Relaxed surfaces of MnFe3Si4 (R3)

Miller indices refer to the conventional cell with roughly a = 6.3 Å, c = 7.7 Å. A slab's termination, or an adsorbate's site, needn't be the most stable one. Unless it was free, the lattice is the bulk crystal's, which may come from another functional.

A (10-11) slab (9 Fe, 3 Mn and 12 Si atoms, net moment 20 μB), relaxed in r2SCAN with the first 8 atoms held:
24
Lattice="4.464 0 0 -0.041 4.4639 0 0 0 26.4083" pbc="T T F"
Fe 3.82 1.641 11.604
Si 2.858 3.791 11.612
Si 1.53 1.579 12.491
Mn 0.55 3.878 12.57
Fe 2.776 2.923 13.792
Si 3.688 0.769 13.912
Si 0.617 2.94 14.735
Fe 1.525 0.658 14.805
Si 2.807 3.888 7.118
Fe 3.833 1.678 7.172
Si 1.579 1.562 7.904
Mn 0.543 3.824 8.052
Fe 2.814 2.861 9.338
Si 3.731 0.689 9.483
Si 0.644 2.888 10.239
Fe 1.56 0.615 10.331
Fe 3.78 1.675 16.087
Si 2.813 3.844 16.083
Si 1.491 1.618 16.955
Mn 0.494 3.894 17.056
Fe 2.716 2.998 18.308
Si 3.722 0.829 18.501
Fe 1.531 0.588 19.211
Si 0.533 2.847 19.304

A (10-11) slab (9 Fe, 3 Mn and 12 Si atoms, net moment 20 μB), relaxed in r2SCAN with the first 8 atoms held:
24
Lattice="4.464 0 0 -0.041 4.4639 0 0 0 26.4484" pbc="T T F"
Fe 2.817 2.883 11.604
Si 3.729 0.729 11.723
Si 0.658 2.9 12.546
Fe 1.566 0.617 12.616
Fe 3.82 1.641 13.879
Si 2.858 3.791 13.887
Si 1.53 1.579 14.766
Mn 0.55 3.878 14.845
Si 3.852 0.524 7.198
Fe 2.818 2.694 7.225
Si 0.611 2.879 7.852
Fe 1.629 0.608 8.151
Fe 3.871 1.619 9.391
Si 2.907 3.786 9.461
Si 1.555 1.537 10.332
Mn 0.601 3.811 10.348
Fe 2.783 2.929 16.073
Si 3.707 0.769 16.213
Si 0.613 2.936 17.007
Fe 1.532 0.664 17.062
Fe 3.782 1.68 18.384
Si 2.787 3.827 18.412
Si 1.564 1.741 19.238
Mn 0.487 4.003 19.351

A (01-12) slab (12 Fe, 4 Mn and 16 Si atoms, net moment 26.8 μB), relaxed in r2SCAN with the first 14 atoms held:
32
Lattice="4.464 0 0 0 6.284 0 0 0 26.538" pbc="T T F"
Si 2.94 0.619 10.838
Fe 1.607 2.43 10.86
Mn 0.632 0 11.574
Fe 2.858 4.743 11.757
Si 0.699 4.086 12.432
Fe 3.861 2.253 12.476
Si 1.571 1.579 13.056
Si 3.729 0 13.482
Si 2.899 3.761 14.009
Fe 1.566 5.572 14.03
Mn 0.591 3.142 14.745
Fe 2.817 1.601 14.927
Si 0.658 0.944 15.603
Fe 3.82 5.395 15.646
Si 4.019 5.831 7.034
Si 2.939 3.691 7.56
Fe 1.769 5.663 7.817
Mn 0.675 3.215 8.245
Fe 2.914 1.531 8.512
Si 0.718 1.013 9.175
Fe 3.902 5.4 9.373
Si 1.591 4.656 9.927
Si 3.78 3.114 10.293
Si 1.512 4.743 16.23
Si 3.69 3.159 16.583
Si 2.891 0.597 17.236
Fe 1.512 2.46 17.158
Mn 0.621 0.089 18.077
Fe 2.755 4.659 18.129
Fe 3.776 2.237 18.719
Si 0.554 4.145 18.904
Si 1.554 2.031 19.528

A (11-23) slab (18 Fe, 6 Mn and 24 Si atoms, net moment 40.2 μB), relaxed in r2SCAN with the first 16 atoms held:
48
Lattice="4.464 0 0 0.041 9.9451 0 0 0 24.9097" pbc="T T F"
Si 1.565 8.843 11.147
Fe 0.603 3.827 11.216
Fe 1.606 1.237 11.329
Si 0.735 6.283 11.451
Si 2.894 4.651 11.552
Mn 3.873 9.664 11.647
Fe 2.898 7.133 11.744
Si 3.765 2.076 11.759
Si 1.565 2.887 13.151
Fe 0.644 7.816 13.22
Fe 1.647 5.226 13.332
Si 0.735 0.327 13.455
Si 2.935 8.64 13.556
Fe 2.898 1.177 13.748
Mn 3.873 3.708 13.651
Si 3.806 6.065 13.763
Si 1.52 0.808 7.085
Fe 0.682 5.908 7.34
Si 2.954 6.683 7.311
Si 0.461 8.399 7.335
Fe 1.634 3.116 7.446
Mn 3.792 1.614 7.512
Si 3.804 4.031 7.535
Fe 2.745 9.02 7.855
Si 1.524 4.869 9.209
Fe 1.638 7.201 9.228
Fe 0.576 9.781 9.237
Si 2.821 0.672 9.526
Si 0.623 2.242 9.483
Mn 3.798 5.655 9.59
Fe 2.83 3.136 9.672
Si 3.801 7.999 9.77
Si 1.594 6.894 15.152
Fe 0.687 1.852 15.276
Fe 1.708 9.231 15.34
Si 0.7 4.359 15.463
Si 2.971 2.679 15.553
Fe 2.874 5.116 15.743
Mn 3.89 7.652 15.734
Si 3.843 0.091 15.752
Fe 0.573 5.942 17.198
Fe 1.602 3.193 17.29
Si 1.573 0.766 17.39
Si 1.059 8.276 17.44
Si 2.777 6.471 17.706
Fe 3.253 8.978 17.714
Mn 3.827 1.724 17.779
Si 3.792 4.133 17.821

A (11-20) slab (12 Fe, 4 Mn and 16 Si atoms, net moment 25.8 μB), relaxed in r2SCAN with the first 14 atoms held:
32
Lattice="4.464 0 0 0.082 6.3415 0 0 0 26.5232" pbc="T T F"
Si 2.935 3.772 10.917
Fe 1.688 5.642 10.939
Fe 0.644 3.191 11.591
Fe 2.898 1.575 11.768
Si 0.735 1.026 12.48
Mn 3.914 5.46 12.48
Si 1.606 4.724 13.099
Si 3.806 3.147 13.424
Si 2.894 0.601 14.059
Fe 1.647 2.472 14.081
Fe 0.603 0.02 14.733
Fe 2.939 4.745 14.91
Mn 3.873 2.289 15.622
Si 0.776 4.197 15.622
Si 3.947 3.216 7.124
Si 2.878 0.589 7.739
Fe 1.737 2.606 7.806
Fe 0.619 0.06 8.517
Fe 2.913 4.75 8.608
Mn 3.874 2.256 9.331
Si 0.733 4.202 9.273
Si 1.576 1.599 9.967
Si 3.843 6.327 10.309
Si 1.559 1.549 16.238
Si 3.869 6.297 16.581
Fe 1.694 5.655 17.179
Si 2.92 3.776 17.277
Fe 0.633 3.178 17.889
Fe 2.96 1.595 18.014
Si 0.749 0.954 18.72
Mn 3.8 5.42 18.858
Si 1.555 4.803 19.42

A (3-1-21) slab (18 Fe, 6 Mn and 24 Si atoms, net moment 40.4 μB), relaxed in r2SCAN with the first 16 atoms held:
48
Lattice="4.464 0 0 0.123 10.0178 0 0 0 24.8479" pbc="T T F"
Si 2.894 0.075 11.118
Mn 3.914 5.185 11.143
Fe 2.98 7.74 11.237
Si 3.806 2.692 11.313
Si 1.606 4.292 11.5
Fe 0.726 9.33 11.576
Fe 1.647 1.845 11.726
Si 0.817 6.996 11.741
Mn 3.873 1.188 13.132
Si 2.976 6.097 13.107
Fe 2.939 3.744 13.226
Si 3.888 8.713 13.302
Si 1.565 0.295 13.489
Fe 0.685 5.334 13.565
Si 0.776 2.999 13.73
Fe 1.729 7.866 13.715
Mn 3.604 3.076 6.978
Si 3.01 8.039 7.083
Si 3.974 0.584 7.159
Fe 2.944 5.713 7.325
Si 1.372 2.367 7.481
Si 0.724 4.853 7.622
Fe 0.74 7.246 7.657
Fe 1.872 9.92 7.798
Si 2.927 4.054 9.088
Mn 4.001 9.185 9.11
Fe 2.852 1.683 9.167
Si 3.88 6.719 9.389
Si 1.688 8.324 9.519
Fe 0.628 3.324 9.592
Fe 1.696 5.84 9.699
Si 0.704 1.002 9.774
Si 2.938 2.097 15.113
Mn 3.923 7.208 15.182
Fe 3.035 9.78 15.214
Si 3.869 4.707 15.317
Si 1.65 6.282 15.413
Fe 0.626 1.331 15.616
Si 0.853 9.015 15.623
Fe 1.712 3.862 15.745
Mn 3.989 3.18 17.185
Fe 3.032 5.927 17.187
Si 3.627 0.665 17.345
Si 3.118 8.284 17.289
Fe 0.862 7.396 17.473
Si 1.755 2.361 17.618
Fe 1.508 9.989 17.62
Si 0.837 5.067 17.694

A (0001) slab (12 Fe, 4 Mn and 16 Si atoms, net moment 28.9 μB), relaxed in r2SCAN with the first 14 atoms held:
32
Lattice="6.284 0 0 -3.142 5.4421 0 0 0 24.4292" pbc="T T F"
Si 3.761 0.367 10.398
Si 1.579 2.002 10.398
Si 4.086 3.074 10.398
Fe -0.712 1.438 11.192
Fe 2.253 4.106 11.192
Fe -1.541 5.34 11.192
Si 0 3.628 12.087
Mn 3.142 1.814 12.342
Si 4.721 0.188 12.999
Si 0.944 1.26 12.999
Si 3.761 3.995 12.999
Fe -0.889 2.292 13.793
Fe 1.601 3.526 13.793
Fe -0.712 5.066 13.793
Mn 0 0 7.184
Si 0.609 2.172 7.808
Si -1.566 3.829 7.808
Si 0.957 4.884 7.808
Fe 2.248 0.517 8.524
Fe 4.712 1.689 8.524
Fe 2.466 3.236 8.524
Si 0 0 9.528
Mn 0 3.628 9.74
Si 3.142 1.814 14.614
Mn 0 0 14.889
Si 0.562 2.2 15.773
Si -1.518 3.855 15.773
Si 0.955 4.829 15.773
Fe 2.186 0.574 16.354
Fe 4.694 1.606 16.354
Fe 2.547 3.262 16.354
Si 0 0 17.336

A (02-21) slab (12 Fe, 4 Mn and 16 Si atoms, net moment 28.8 μB), relaxed in r2SCAN with the first 14 atoms held:
32
Lattice="6.284 0 0 -3.142 5.509 0 0 0 24.2355" pbc="T T F"
Mn 3.142 0.835 10.526
Fe 2.43 5.134 10.503
Fe -0.889 2.363 10.553
Si 0.944 1.273 11.266
Si 3.142 3.05 11.299
Si 0.619 4.032 11.253
Fe -1.541 4.628 11.957
Si 4.721 0.92 12.279
Fe 2.43 1.484 13.073
Mn 0 2.693 13.096
Fe 2.253 4.221 13.122
Si 0.619 0.382 13.822
Si 4.086 3.132 13.836
Si 0 4.909 13.868
Si 1.48 2.402 7.049
Mn 3.248 4.324 7.64
Fe 2.228 0.436 8.107
Fe -0.551 3.313 8.136
Si 3.774 2.091 8.515
Si 0.005 1.072 8.613
Si 1.102 4.992 8.599
Fe 1.585 2.749 9.416
Si -1.678 4.586 9.736
Fe 4.746 1.003 14.54
Si 1.62 2.801 14.771
Fe 2.239 0.56 15.729
Fe -0.665 3.371 15.684
Mn 3.216 4.509 15.773
Si -0.07 1.226 16.49
Si 3.803 2.179 16.549
Si 1.007 5.088 16.537
Fe 1.569 2.826 16.928

A (2-1-13) slab (18 Fe, 6 Mn and 24 Si atoms, net moment 40.1 μB), relaxed in r2SCAN with the first 18 atoms held:
48
Lattice="4.464 0 0 -0.041 9.9451 0 0 0 26.7061" pbc="T T F"
Si 2.94 0.071 11.147
Si 0.699 3.865 11.552
Si 3.729 6.283 11.846
Mn 0.591 9.664 12.042
Fe 3.861 2.142 12.178
Fe 1.566 5.783 12.594
Fe 2.817 8.262 12.706
Si 1.571 1.688 12.943
Si 2.899 4.06 13.151
Si 0.658 7.854 13.556
Si 3.729 0.327 13.85
Mn 0.591 3.708 14.046
Fe 3.82 6.131 14.181
Fe 1.525 9.772 14.597
Fe 2.817 2.306 14.709
Si 1.53 5.677 14.947
Si 2.858 8.049 15.154
Si 0.658 1.898 15.559
Si 2.847 2.171 7.269
Si 3.905 8.257 7.821
Mn 0.606 1.691 7.946
Fe 3.919 4.062 8.237
Fe 1.675 7.906 8.645
Fe 2.859 0.253 8.691
Si 1.658 3.672 8.863
Si 2.944 6.045 9
Si 0.632 9.863 9.482
Si 3.789 2.247 9.877
Mn 0.648 5.662 9.921
Fe 3.857 8.106 10.213
Fe 1.617 1.777 10.587
Fe 2.866 4.262 10.703
Si 1.542 7.598 10.987
Si 3.675 4.318 15.797
Mn 0.549 7.662 16.042
Fe 3.828 0.176 16.184
Fe 1.514 3.83 16.572
Fe 2.776 6.302 16.825
Si 1.488 9.7 16.895
Si 2.853 2.086 17.194
Si 0.558 5.906 17.724
Si 3.746 8.291 17.925
Mn 0.569 1.794 18.136
Fe 3.736 4.073 18.136
Fe 1.553 7.855 18.466
Fe 2.767 0.291 18.706
Si 1.507 3.987 18.971
Si 0.54 9.749 19.468

A (21-31) slab (18 Fe, 6 Mn and 24 Si atoms, net moment 40.5 μB), relaxed in r2SCAN with the first 20 atoms held:
48
Lattice="4.464 0 0 -0.123 10.0178 0 0 0 27.3997" pbc="T T F"
Fe 1.525 5.268 11.395
Fe 2.817 2.849 11.468
Mn 0.509 9.181 11.937
Fe 3.779 6.747 12.069
Si 0.658 3.284 12.304
Si 3.729 0.974 12.535
Si 1.489 7.087 12.891
Si 2.858 4.68 13.107
Fe 1.566 1.272 13.383
Fe 2.735 8.871 13.457
Mn 0.55 5.185 13.926
Fe 3.82 2.751 14.058
Si 0.576 9.306 14.293
Si 3.647 6.996 14.524
Si 1.53 3.091 14.88
Si 2.899 0.684 15.096
Fe 2.776 4.874 15.446
Fe 1.484 7.293 15.372
Mn 0.591 1.188 15.915
Fe 3.738 8.772 16.047
Si 2.959 6.771 7.126
Mn 0.725 7.124 7.885
Fe 3.872 4.795 8.132
Si 3.633 8.826 8.567
Si 1.623 4.993 8.802
Si 2.835 2.777 9.041
Fe 1.423 9.284 9.456
Fe 2.76 6.824 9.556
Mn 0.547 3.14 9.901
Fe 3.796 0.739 9.992
Si 0.592 7.258 10.303
Si 3.704 4.958 10.604
Si 1.504 1.125 10.822
Si 2.818 8.656 11.124
Si 0.614 5.305 16.275
Si 3.7 2.969 16.641
Si 1.45 9.111 16.816
Si 2.823 6.777 17.059
Fe 2.778 0.907 17.443
Fe 1.528 3.266 17.395
Mn 0.522 7.21 17.879
Fe 3.751 4.866 18.066
Si 0.628 1.235 18.342
Si 3.626 9.105 18.535
Si 1.501 5 18.959
Fe 1.415 9.052 19.264
Fe 2.763 6.946 19.396
Si 0.533 6.777 20.269
